Relaxed surfaces of YMg5Al9C10 (P1)

Miller indices refer to the conventional cell with roughly a = 5.9 Å, b = 9.0 Å, c = 6.8 Å, alpha = 118.4°, beta = 89.9°, gamma = 71.2°. A slab's termination, or an adsorbate's site, needn't be the most stable one. Unless it was free, the lattice is the bulk crystal's, which may come from another functional.

A (001) slab (18 Al, 20 C, 10 Mg and 2 Y atoms), relaxed in r2SCAN with the first 20 atoms held:
50
Lattice="5.9182 0 0 -2.9533 8.5512 0 0 0 25.4194" pbc="T T F"
C 2.039 3.547 11.339
C 4.81 1.68 11.365
C -0.941 5.106 11.403
C 1.989 6.853 11.415
C -0.977 8.435 11.357
Mg 1.009 1.759 11.828
Al 3.961 3.422 11.827
Al 1.017 5.154 11.845
Al -1.949 6.782 11.883
Al 0.919 8.519 11.873
Al 4.913 1.663 13.536
Al 2.024 3.431 13.544
Al -0.971 5.135 13.565
Al 1.978 6.841 13.595
Al -1.018 8.547 13.577
C 3.973 3.412 14.033
C -1.973 6.826 14.048
C 0.99 1.702 14.118
C 1.004 5.128 14.064
C 0.966 8.531 14.056
Al 2.025 0.004 7.702
Al 4.928 1.762 7.704
Al -0.993 5.132 7.748
Al 1.962 6.791 7.701
Al 1.972 3.421 7.755
C 3.976 0.001 8.066
C 0.998 1.712 8.131
C 3.939 3.436 8.143
C -1.963 6.841 8.124
C 0.974 5.118 8.153
Mg 2.985 1.758 9.825
Mg 0.029 3.487 9.813
Mg 2.951 5.083 9.822
Mg -0.03 6.805 9.823
Y 2.964 8.539 9.825
Mg 2.914 1.68 15.663
Mg 2.922 5.162 15.745
Mg 0.059 6.828 15.738
Mg 2.958 8.528 15.665
Y 0.028 3.438 15.754
C 2.017 6.94 17.129
C 1.982 3.29 17.246
C -1.117 5.109 17.216
C 4.956 1.708 17.319
C -0.936 8.496 17.289
Al -1.995 6.837 17.646
Al 3.985 0.006 17.67
Al 1.032 1.604 17.739
Al 3.874 3.389 17.726
Mg 1 5.189 17.955
